Relaxed point defects in Sc3InN2 (P63/mmc)

Each is one defect in a periodic cell, named by the atoms that it adds and removes. Nearby atoms may have rearranged, and its site needn't be the most stable one. Unless it was free, the lattice is the bulk crystal's, which may come from another functional.

One interstitial Cl atom (ClIn14N28Sc42), relaxed in r2SCAN with the lattice free:
85
Lattice="-6.497 -5.6269 -0.0506 -8.1246 2.8173 -0.0294 -0.097 -0.0691 -20.2558" pbc="T T T"
Sc -14.659 -2.834 -20.255
Sc -11.397 -2.851 -20.229
Sc -8.152 -2.836 -20.235
Sc -4.915 -2.816 -20.206
Sc -9.788 -0.019 -20.238
Sc -6.534 -0.023 -20.221
Sc -3.293 -0.028 -20.207
N -8.167 -4.719 -18.903
N -13.039 -1.899 -18.909
N -9.788 -1.904 -18.896
N -6.541 -1.9 -18.886
N -3.295 -1.903 -18.872
N -8.167 0.911 -18.882
N -4.915 0.908 -18.869
Sc -9.79 -3.785 -17.77
Sc -6.546 -3.784 -17.755
Sc -11.423 -0.968 -17.769
Sc -8.171 -0.967 -17.756
Sc -4.923 -0.966 -17.736
Sc -1.674 -0.97 -17.727
Sc -6.548 1.845 -17.736
In -6.558 -5.668 -15.235
In -11.432 -2.854 -15.248
In -8.182 -2.852 -15.234
In -4.934 -2.855 -15.218
In -9.809 -0.035 -15.233
In -6.559 -0.04 -15.216
In -3.308 -0.042 -15.201
Sc -9.821 -3.8 -12.716
Sc -6.569 -3.798 -12.701
Sc -11.45 -0.986 -12.713
Sc -8.197 -0.98 -12.705
Sc -4.944 -0.992 -12.688
Sc -1.697 -0.987 -12.669
Sc -6.571 1.827 -12.681
N -8.199 -4.74 -11.584
N -13.077 -1.924 -11.588
N -9.83 -1.924 -11.578
N -6.573 -1.927 -11.56
N -8.201 0.887 -11.563
N -3.33 -1.933 -11.541
N -4.952 0.883 -11.542
Sc -8.206 -2.85 -10.252
Sc -11.464 -2.866 -10.239
Sc -4.953 -2.869 -10.198
Sc -9.845 -0.056 -10.241
Sc -6.561 -0.072 -10.232
Sc -3.346 -0.065 -10.205
Sc -0.083 -0.057 -10.195
N -9.875 -3.787 -8.925
N -6.577 -3.807 -8.895
N -11.475 -0.995 -8.872
N -8.206 -1.04 -8.915
N -1.716 -1.001 -8.892
N -6.58 1.823 -8.883
N -4.951 -1 -8.849
Sc -8.263 -4.682 -7.873
Sc -8.171 0.794 -7.867
Sc -9.85 -1.939 -7.754
Sc -6.574 -1.951 -7.72
Sc -13.111 -1.943 -7.735
Sc -3.323 -1.923 -7.7
Sc -4.983 0.886 -7.704
In -0.878 -0.55 -5.764
In -11.354 -2.865 -5.133
In -8.107 -2.835 -5.142
In -4.862 -2.717 -5.098
In -9.836 -0.287 -5.057
In -6.618 -0.006 -5.127
In -3.508 0.059 -5.028
Cl -14.379 -2.624 -3.875
Sc -9.673 -1.849 -2.47
Sc -6.433 -1.821 -2.477
Sc -3.191 -1.823 -2.465
Sc -8.095 -4.62 -2.429
Sc -12.827 -1.764 -2.354
Sc -8.057 0.956 -2.418
Sc -4.826 0.991 -2.438
N -9.707 -3.705 -1.323
N -6.433 -3.69 -1.284
N -11.256 -0.857 -1.296
N -8.062 -0.911 -1.32
N -4.816 -0.892 -1.318
N -1.563 -0.891 -1.293
N -6.434 1.925 -1.26
